Relaxed structures: P-3m1 SnSe2(0001) on Pnma GeSe(100)

4 cells of SnSe2(0001) on 3 of GeSe(100), with [11-20] along [010]; the film is strained by +3.2% and −1.3% in the plane and −0.5% along its normal. The learned potential PET-MAD placed the film on the substrate, for up to three pairs of terminations. DFT then relaxed up to 6 Å on each side of the interface, with the rest of the substrate held and the rest of the film rigid, and the same atoms of each slab alone.

The strained slab of P-3m1 SnSe2(0001) alone (32 Se and 16 Sn atoms), relaxed in r2SCAN+rVV10:
48
Lattice="3.7854 0 0 0 13.7133 0 0 0 35.84" pbc="T T F"
Se 0.969 2.848 7.136
Se 2.862 6.276 7.137
Se 0.969 9.705 7.136
Se 2.862 13.133 7.136
Sn 0.97 0.555 8.691
Sn 2.862 3.983 8.691
Sn 0.97 7.412 8.691
Sn 2.862 10.84 8.691
Se 2.862 1.686 10.254
Se 0.969 5.115 10.254
Se 2.862 8.543 10.254
Se 0.969 11.972 10.254
Se 0.966 2.834 13.262
Se 2.859 6.262 13.262
Se 0.966 9.691 13.262
Se 2.859 13.119 13.262
Sn 0.965 0.539 14.828
Sn 2.858 3.968 14.828
Sn 0.965 7.396 14.828
Sn 2.858 10.824 14.828
Se 2.858 1.678 16.391
Se 0.966 5.106 16.391
Se 2.858 8.535 16.391
Se 0.966 11.963 16.391
Se 0.966 2.834 19.448
Se 2.859 6.262 19.448
Se 0.966 9.691 19.448
Se 2.859 13.119 19.448
Sn 0.965 0.539 21.014
Sn 2.858 3.968 21.014
Sn 0.965 7.396 21.014
Sn 2.858 10.824 21.014
Se 2.858 1.678 22.577
Se 0.966 5.106 22.577
Se 2.858 8.535 22.577
Se 0.966 11.963 22.577
Se 0.967 2.828 25.586
Se 2.86 6.256 25.586
Se 0.967 9.684 25.586
Se 2.86 13.113 25.586
Sn 0.968 0.53 27.149
Sn 2.861 3.959 27.149
Sn 0.968 7.387 27.149
Sn 2.861 10.815 27.149
Se 2.861 1.665 28.704
Se 0.968 5.094 28.704
Se 2.861 8.522 28.704
Se 0.968 11.95 28.704
